Relaxed point defects in CaIn2Se4 (Pnma)

Each is one defect in a periodic cell, named by the atoms that it adds and removes. Nearby atoms may have rearranged, and its site needn't be the most stable one. Unless it was free, the lattice is the bulk crystal's, which may come from another functional.

In in place of one Se atom (Ca12In25Se47, charge -1), loosely relaxed in r2SCAN:
84
Lattice="0 -12.0212 0 -12.3004 0 0 0 0 -14.1816" pbc="T T T"
Se -10.753 -5.007 -13.678
Se -10.731 -9.007 -13.578
Se -10.729 -0.997 -13.587
Se -7.291 -9.019 -13.087
Se -7.27 -5.009 -13.133
Se -7.29 -0.997 -13.085
In -1.026 -5.005 -12.866
In -1.022 -8.998 -12.823
In -1.021 -1.025 -12.827
In -5.34 -7.017 -12.618
In -5.34 -3.004 -12.612
In -5.359 -11.022 -12.548
Ca -9.196 -6.972 -11.873
Ca -9.2 -3.029 -11.862
Ca -9.317 -11.013 -11.832
Se -3.648 -9.042 -11.781
Se -3.642 -5.009 -11.841
Se -3.646 -0.982 -11.77
Se -0.617 -11.021 -11.115
Se -0.665 -6.972 -11.118
Se -0.652 -3.029 -11.106
Se -6.788 -11.021 -10.13
Se -6.501 -7.035 -10.128
Se -6.501 -2.986 -10.13
Se -9.784 -8.851 -9.695
Se -9.801 -1.131 -9.683
Se -9.785 -4.993 -9.597
Ca -3.312 -6.99 -9.485
Ca -3.289 -3.019 -9.47
Ca -3.115 -11.013 -9.385
In -11.58 -10.919 -8.863
In -11.603 -6.993 -8.744
In -11.623 -2.945 -8.709
In -7.24 -5.011 -8.512
In -7.374 -9.011 -8.429
In -7.401 -1.017 -8.444
Se -1.396 -8.81 -8.247
Se -1.18 -5 -8.182
Se -1.407 -1.181 -8.162
Se -4.608 -5.004 -7.604
Se -4.786 -9.151 -7.526
Se -4.818 -0.867 -7.527
Se -7.657 -6.964 -6.563
Se -7.677 -3.055 -6.565
Se -8.433 -11.004 -6.523
In -11.193 -11.054 -6.172
Se -11.037 -6.927 -6.126
Se -11.059 -3.083 -6.095
In -5.053 -7.018 -5.747
In -5.068 -3.001 -5.744
In -4.85 -11.024 -5.551
In -0.677 -8.932 -5.609
In -0.694 -5.03 -5.578
In -0.694 -1.125 -5.531
Se -2.478 -7.074 -4.69
Ca -9.222 -5.008 -4.746
Se -2.492 -2.979 -4.665
Ca -8.88 -1.145 -4.566
Se -2.482 -11.053 -4.465
Ca -8.885 -8.877 -4.55
Se -5.813 -9.033 -4.036
Se -5.5 -5.014 -3.984
Se -5.816 -0.991 -4.03
Se -11.568 -8.993 -3.079
Se -11.849 -5.023 -3.086
Se -11.549 -1.054 -3.084
Ca -2.832 -5.021 -2.405
Se -8.587 -3.075 -2.351
Se -8.606 -11.023 -2.303
Ca -3.005 -9.03 -2.345
Se -8.593 -6.947 -2.345
Ca -3.045 -1.011 -2.332
In -6.826 -5.011 -1.596
In -6.873 -9.031 -1.506
In -6.88 -0.999 -1.505
In -11.219 -11.022 -1.357
In -11.214 -7.045 -1.355
In -11.21 -2.995 -1.348
Se -4.932 -7.031 -1.066
Se -4.931 -2.991 -1.057
Se -4.933 -11.021 -1.02
Se -1.521 -7.047 -0.565
Se -1.517 -2.983 -0.556
Se -1.489 -11.031 -0.541

In in place of one Se atom (Ca12In25Se47, charge -3), loosely relaxed in r2SCAN:
84
Lattice="0 -12.0212 0 -12.3004 0 0 0 0 -14.1816" pbc="T T T"
Se -10.743 -5.014 -13.677
Se -10.704 -9.004 -13.558
Se -10.701 -1.002 -13.556
Se -7.286 -5.011 -13.155
Se -7.296 -9.002 -13.092
Se -7.292 -1.014 -13.093
In -1.021 -5.006 -12.872
In -0.989 -9.036 -12.775
In -0.987 -0.984 -12.77
In -5.354 -11.022 -12.562
In -5.34 -7.017 -12.63
In -5.338 -3.009 -12.63
Se -3.624 -9.047 -11.783
Ca -9.218 -6.994 -11.827
Se -3.631 -5.016 -11.837
Ca -9.217 -3.029 -11.836
Se -3.625 -0.98 -11.778
Ca -9.407 -11.016 -11.734
Se -0.607 -6.967 -11.114
Se -0.591 -3.049 -11.116
Se -0.446 -11.02 -11.049
Se -6.738 -11.018 -10.198
Se -6.514 -6.995 -10.17
Se -6.526 -3.02 -10.179
Se -9.73 -8.883 -9.607
Se -9.778 -5.013 -9.578
Se -9.734 -1.136 -9.614
Ca -3.284 -6.997 -9.491
Ca -3.282 -3.025 -9.497
Ca -3.044 -11.021 -9.426
In -11.574 -7.044 -8.691
In -11.58 -2.965 -8.685
In -11.521 -11.019 -8.486
In -7.257 -8.996 -8.468
In -7.233 -5.007 -8.485
In -7.265 -1.018 -8.471
Se -1.373 -8.824 -8.308
Se -1.388 -1.202 -8.302
Se -1.157 -5.008 -8.178
Se -4.692 -9.059 -7.593
Se -4.599 -5.007 -7.618
Se -4.7 -0.957 -7.596
Se -7.824 -11.02 -6.579
Se -7.653 -6.967 -6.574
Se -7.657 -3.05 -6.572
Se -11.069 -6.971 -6.082
Se -11.068 -3.034 -6.078
In -5.242 -11.017 -5.663
In -5.057 -7.007 -5.736
In -5.056 -3.009 -5.741
In -11.178 -11.02 -5.583
In -0.92 -9.07 -5.635
In -0.672 -5.001 -5.574
In -0.928 -0.935 -5.63
Ca -9.259 -5.006 -4.804
Se -2.516 -7.034 -4.679
Se -2.516 -2.982 -4.667
Ca -8.941 -8.949 -4.602
Ca -8.934 -1.071 -4.602
Se -2.85 -11.018 -4.492
Se -5.873 -8.957 -4.001
Se -5.521 -5.006 -3.973
Se -5.864 -1.058 -4.002
Se -11.879 -5.013 -3.069
Se -11.613 -1.031 -3.054
Se -11.66 -8.999 -3.025
Ca -3.042 -9.026 -2.358
Se -8.649 -6.956 -2.38
Ca -2.838 -5.008 -2.398
Se -8.637 -3.068 -2.372
Ca -3.071 -0.989 -2.356
Se -8.596 -11.017 -2.304
In -6.883 -5.01 -1.621
In -6.916 -8.999 -1.511
In -6.912 -1.018 -1.511
In -11.214 -11.03 -1.352
In -11.236 -7.048 -1.335
In -11.231 -2.975 -1.336
Se -4.941 -7.007 -1.066
Se -4.935 -3.001 -1.062
Se -4.958 -11.014 -1.016
Se -1.496 -11.032 -0.51
Se -1.541 -7.048 -0.527
Se -1.532 -2.97 -0.529

In in place of one Se atom (Ca12In25Se47, charge +2, atomic moments summing to 0.6 μB), loosely relaxed in r2SCAN:
84
Lattice="0 -12.0212 0 -12.3004 0 0 0 0 -14.1816" pbc="T T T"
Se -10.773 -9.019 -13.727
Se -10.772 -5.011 -13.709
Se -10.771 -0.995 -13.719
Se -7.305 -9.02 -13.062
Se -7.286 -5.012 -13.102
Se -7.305 -0.998 -13.061
In -1.035 -8.998 -12.851
In -1.038 -1.015 -12.851
In -0.992 -5.008 -12.821
In -5.331 -7.018 -12.597
In -5.33 -3.016 -12.593
In -5.357 -11.024 -12.534
Ca -9.303 -11.022 -11.889
Ca -9.252 -6.993 -11.889
Ca -9.241 -3.029 -11.889
Se -3.624 -9.037 -11.768
Se -3.604 -5.017 -11.821
Se -3.626 -0.995 -11.77
Se -0.602 -11.02 -11.115
Se -0.609 -7.02 -11.079
Se -0.603 -2.995 -11.077
Se -6.538 -7.022 -10.154
Se -6.541 -2.982 -10.155
Se -6.75 -11.015 -10.134
Se -9.805 -8.951 -9.641
Se -9.768 -5.014 -9.579
Se -9.807 -1.07 -9.636
Ca -3.175 -11.021 -9.392
Ca -3.245 -7.013 -9.444
Ca -3.229 -3.007 -9.448
In -11.575 -11.017 -8.832
In -11.532 -7.003 -8.727
In -11.531 -3.022 -8.727
In -7.325 -8.989 -8.481
In -7.186 -5 -8.538
In -7.334 -1.01 -8.47
Se -1.242 -8.997 -8.074
Se -1.166 -5.015 -8.143
Se -1.247 -1.023 -8.076
Se -4.606 -5.003 -7.593
Se -4.752 -9.091 -7.538
Se -4.759 -0.919 -7.534
Se -7.709 -6.964 -6.611
Se -7.711 -3.044 -6.603
Se -8.177 -11.016 -6.52
Se -11.093 -7.075 -6.107
Se -11.099 -2.94 -6.108
In -10.925 -11.048 -6.01
In -5.152 -6.995 -5.739
In -5.148 -3.022 -5.735
In -4.924 -11.019 -5.623
In -0.94 -8.768 -5.471
In -0.736 -5.006 -5.544
In -0.939 -1.245 -5.467
Ca -9.193 -5.003 -4.755
Se -2.428 -11.016 -4.593
Ca -8.675 -8.864 -4.551
Se -2.598 -6.951 -4.607
Se -2.596 -3.059 -4.601
Ca -8.654 -1.143 -4.54
Se -5.711 -9.034 -3.989
Se -5.661 -5.009 -3.981
Se -5.699 -0.985 -3.98
Se -11.518 -9.097 -3.372
Se -11.517 -0.944 -3.352
Se -11.79 -5.011 -3.155
Se -8.619 -11.015 -2.327
Ca -3.102 -9.021 -2.28
Se -8.633 -6.964 -2.342
Ca -3.015 -5.009 -2.276
Se -8.634 -3.043 -2.337
Ca -3.099 -0.997 -2.273
In -6.915 -9.032 -1.466
In -6.896 -5.003 -1.535
In -6.913 -0.982 -1.463
In -11.271 -11.027 -1.437
In -11.237 -7.047 -1.435
In -11.239 -2.978 -1.426
Se -4.973 -11.019 -0.998
Se -4.977 -7.023 -1.038
Se -4.971 -2.995 -1.032
Se -1.516 -11.021 -0.603
Se -1.503 -7.055 -0.609
Se -1.505 -2.968 -0.602

In in place of one Se atom (Ca12In25Se47, charge -2, atomic moments summing to 0.6 μB), relaxed in r2SCAN:
84
Lattice="0 -12.0212 0 -12.3004 0 0 0 0 -14.1816" pbc="T T T"
Se -10.752 -5.003 -13.69
Se -10.717 -8.999 -13.564
Se -10.717 -1.003 -13.597
Se -7.287 -5.009 -13.159
Se -7.288 -9.002 -13.09
Se -7.292 -1.011 -13.088
In -1.021 -4.995 -12.86
In -0.999 -9.028 -12.769
In -0.993 -0.979 -12.771
In -5.346 -11.024 -12.555
In -5.33 -7.009 -12.632
In -5.336 -3.006 -12.617
Ca -9.399 -11.009 -11.754
Se -3.627 -9.042 -11.775
Ca -9.213 -6.979 -11.849
Se -3.622 -5.001 -11.825
Ca -9.214 -3.028 -11.847
Se -3.618 -0.982 -11.753
Se -0.603 -6.954 -11.116
Se -0.588 -3.019 -11.083
Se -0.443 -11.018 -11.047
Se -6.734 -11.015 -10.194
Se -6.501 -7.006 -10.168
Se -6.516 -3.007 -10.169
Se -9.728 -8.862 -9.632
Se -9.783 -4.997 -9.576
Se -9.751 -1.127 -9.621
Ca -3.28 -6.979 -9.491
Ca -3.248 -3.004 -9.452
Ca -3.041 -11 -9.411
In -11.562 -7.019 -8.702
In -11.562 -2.962 -8.664
In -11.484 -10.961 -8.534
In -7.259 -8.995 -8.473
In -7.228 -5.01 -8.505
In -7.287 -1.013 -8.482
Se -1.363 -8.799 -8.341
Se -1.166 -4.987 -8.181
Se -1.331 -1.128 -8.184
Se -4.692 -9.076 -7.581
Se -4.61 -4.998 -7.604
Se -4.724 -0.962 -7.586
Se -7.867 -11.006 -6.567
Se -7.647 -6.969 -6.574
Se -7.693 -3.054 -6.589
Se -11.045 -6.977 -6.09
Se -11.112 -2.991 -6.04
In -11.22 -11.013 -5.651
In -5.226 -11.037 -5.671
In -0.92 -9.03 -5.685
In -5.063 -7.016 -5.738
In -5.108 -3.012 -5.735
In -0.678 -5.055 -5.582
In -0.966 -1.078 -5.532
Ca -9.25 -4.998 -4.785
Se -2.518 -7.04 -4.678
Ca -8.891 -8.925 -4.587
Se -2.547 -3.046 -4.643
Ca -8.952 -1.079 -4.613
Se -2.76 -11.097 -4.532
Se -5.797 -8.991 -3.99
Se -5.541 -5.015 -3.977
Se -5.867 -1.051 -4.002
Se -11.639 -9.025 -3.065
Se -11.873 -5.027 -3.091
Se -11.649 -1.031 -3.092
Ca -3.01 -9.053 -2.364
Se -8.639 -6.951 -2.371
Ca -2.87 -5.034 -2.362
Se -8.645 -3.058 -2.379
Se -8.602 -11.016 -2.317
Ca -3.092 -1.006 -2.332
In -6.886 -5.006 -1.612
In -6.903 -9.005 -1.507
In -6.92 -1.008 -1.508
In -11.221 -11.02 -1.354
In -11.237 -7.063 -1.355
In -11.246 -2.987 -1.358
Se -4.937 -7.019 -1.067
Se -4.952 -3.009 -1.054
Se -4.956 -11.02 -1.014
Se -1.497 -11.032 -0.521
Se -1.529 -7.063 -0.544
Se -1.535 -2.977 -0.521

In in place of one Ca atom (Ca11In25Se48, charge +1), relaxed in r2SCAN:
84
Lattice="0 -12.0212 0 -12.3004 0 0 0 0 -14.1816" pbc="T T T"
Se -10.776 -4.999 -13.659
Se -10.752 -9.091 -13.566
Se -10.743 -0.912 -13.548
Se -7.296 -8.984 -13.12
Se -7.308 -5.008 -13.129
Se -7.287 -1.039 -13.124
In -1.12 -8.996 -12.862
In -1.115 -1.017 -12.857
In -1.06 -5.008 -12.789
In -5.461 -11.02 -12.607
In -5.374 -7.049 -12.647
In -5.367 -2.973 -12.642
Ca -9.241 -7.028 -11.853
Ca -9.227 -2.983 -11.851
Se -3.626 -9.029 -11.775
Se -3.655 -5.019 -11.792
Se -3.625 -0.991 -11.772
In -10.307 -11.008 -11.663
Se -0.614 -11.019 -11.051
Se -0.549 -7.036 -11.083
Se -0.57 -2.984 -11.075
Se -6.652 -7.01 -10.189
Se -6.642 -3.011 -10.183
Se -6.298 -11.025 -10.07
Se -9.787 -9.161 -9.598
Se -9.788 -0.87 -9.601
Ca -3.214 -7.01 -9.464
Se -9.795 -5.012 -9.546
Ca -3.232 -3.008 -9.466
Ca -3.307 -11.021 -9.367
In -11.569 -6.995 -8.698
In -11.566 -3.024 -8.708
In -11.604 -11.026 -8.477
In -7.153 -9.029 -8.501
In -7.215 -5.012 -8.459
In -7.167 -0.991 -8.499
Se -1.209 -5.012 -8.163
Se -1.181 -9.038 -8.104
Se -1.188 -0.98 -8.106
Se -4.631 -5.01 -7.602
Se -4.59 -8.972 -7.538
Se -4.599 -1.044 -7.531
Se -7.685 -11.02 -6.62
Se -7.708 -7.035 -6.609
Se -7.716 -2.99 -6.606
Se -11.135 -7.025 -6.083
Se -11.143 -2.99 -6.091
Se -11.123 -11.022 -5.919
In -5.112 -11.018 -5.697
In -5.113 -7.009 -5.715
In -5.123 -3.014 -5.715
In -0.808 -5.006 -5.55
In -0.792 -8.996 -5.469
In -0.791 -1.025 -5.468
Ca -9.092 -5.01 -4.777
Ca -9.076 -9.012 -4.729
Se -2.525 -3.013 -4.651
Ca -9.073 -1.003 -4.728
Se -2.52 -11.019 -4.636
Se -2.523 -6.999 -4.648
Se -5.697 -9.011 -3.988
Se -5.717 -5.012 -4.023
Se -5.694 -1.005 -3.992
Se -11.725 -5.008 -3.19
Se -11.704 -8.992 -3.087
Se -11.695 -1.018 -3.087
Se -8.649 -11.014 -2.388
Ca -3.047 -9.016 -2.35
Se -8.654 -7 -2.394
Ca -3.037 -5.01 -2.366
Se -8.655 -3.007 -2.391
Ca -3.051 -0.999 -2.349
In -6.916 -5.008 -1.561
In -6.913 -0.996 -1.55
In -6.915 -9.015 -1.545
In -11.22 -11.017 -1.389
In -11.238 -6.945 -1.43
In -11.244 -3.072 -1.437
Se -4.936 -6.99 -1.085
Se -4.934 -3.03 -1.079
Se -4.965 -11.017 -1.035
Se -1.508 -11.018 -0.556
Se -1.487 -7.004 -0.549
Se -1.49 -3.001 -0.548

In in place of one Ca atom (Ca11In25Se48, charge -1), relaxed in r2SCAN:
84
Lattice="0 -12.0212 0 -12.3004 0 0 0 0 -14.1816" pbc="T T T"
Se -10.783 -8.966 -13.72
Se -10.792 -1.051 -13.717
Se -10.772 -5.016 -13.637
Se -7.297 -8.969 -13.147
Se -7.334 -5.01 -13.128
Se -7.301 -1.052 -13.148
In -1.038 -9.016 -12.802
In -1.049 -5.013 -12.795
In -1.051 -1.003 -12.805
In -5.414 -11.021 -12.615
In -5.362 -7.02 -12.63
In -5.369 -3.004 -12.634
In -9.26 -11.023 -11.846
Se -3.638 -9.006 -11.781
Ca -9.311 -7.044 -11.832
Se -3.648 -5.01 -11.757
Ca -9.324 -2.975 -11.832
Se -3.641 -1.024 -11.78
Se -0.538 -7.017 -11.061
Se -0.525 -3.006 -11.068
Se -0.65 -11.02 -11.045
Se -6.675 -7.007 -10.193
Se -6.687 -3.011 -10.195
Se -6.402 -11.018 -10.088
Se -9.803 -8.979 -9.472
Se -9.796 -5.012 -9.516
Se -9.811 -1.046 -9.467
Ca -3.268 -11.02 -9.431
Ca -3.166 -7.016 -9.438
Ca -3.153 -3.002 -9.435
In -11.523 -11.022 -8.729
In -11.522 -7.007 -8.639
In -11.523 -3.015 -8.633
In -7.224 -9 -8.471
In -7.223 -5.008 -8.463
In -7.227 -1.014 -8.473
Se -1.191 -9.01 -8.132
Se -1.185 -5.011 -8.116
Se -1.194 -1.007 -8.13
Se -4.631 -8.977 -7.573
Se -4.63 -5.003 -7.616
Se -4.632 -1.038 -7.574
Se -7.696 -11.02 -6.576
Se -7.704 -7.005 -6.557
Se -7.707 -3.006 -6.556
Se -11.137 -11.021 -6.085
Se -11.146 -6.995 -6.013
Se -11.149 -3.025 -6.009
In -5.119 -11.02 -5.72
In -5.112 -7.004 -5.709
In -5.114 -3.01 -5.71
In -0.796 -9.024 -5.516
In -0.8 -5.005 -5.484
In -0.799 -0.988 -5.515
Ca -9.174 -9.014 -4.755
Ca -9.19 -1 -4.754
Se -2.541 -11.013 -4.668
Ca -9.144 -5.007 -4.736
Se -2.53 -3.004 -4.653
Se -2.527 -7.005 -4.65
Se -5.648 -9.017 -3.982
Se -5.655 -5.008 -3.995
Se -5.628 -0.996 -3.98
Se -11.797 -9.023 -3.122
Se -11.767 -5.008 -3.086
Se -11.813 -0.988 -3.117
Se -8.677 -11.018 -2.427
Se -8.677 -7.008 -2.426
Se -8.68 -2.994 -2.429
Ca -3.015 -9.012 -2.334
Ca -3.022 -5.009 -2.338
Ca -2.998 -1.005 -2.335
In -6.938 -9.003 -1.587
In -6.958 -5.005 -1.571
In -6.934 -1.008 -1.589
In -11.258 -11.018 -1.367
In -11.291 -7.016 -1.364
In -11.288 -3 -1.365
Se -4.981 -11.019 -1.052
Se -4.975 -6.984 -1.081
Se -4.976 -3.028 -1.085
Se -1.542 -11.017 -0.527
Se -1.571 -7.003 -0.516
Se -1.573 -3.024 -0.514
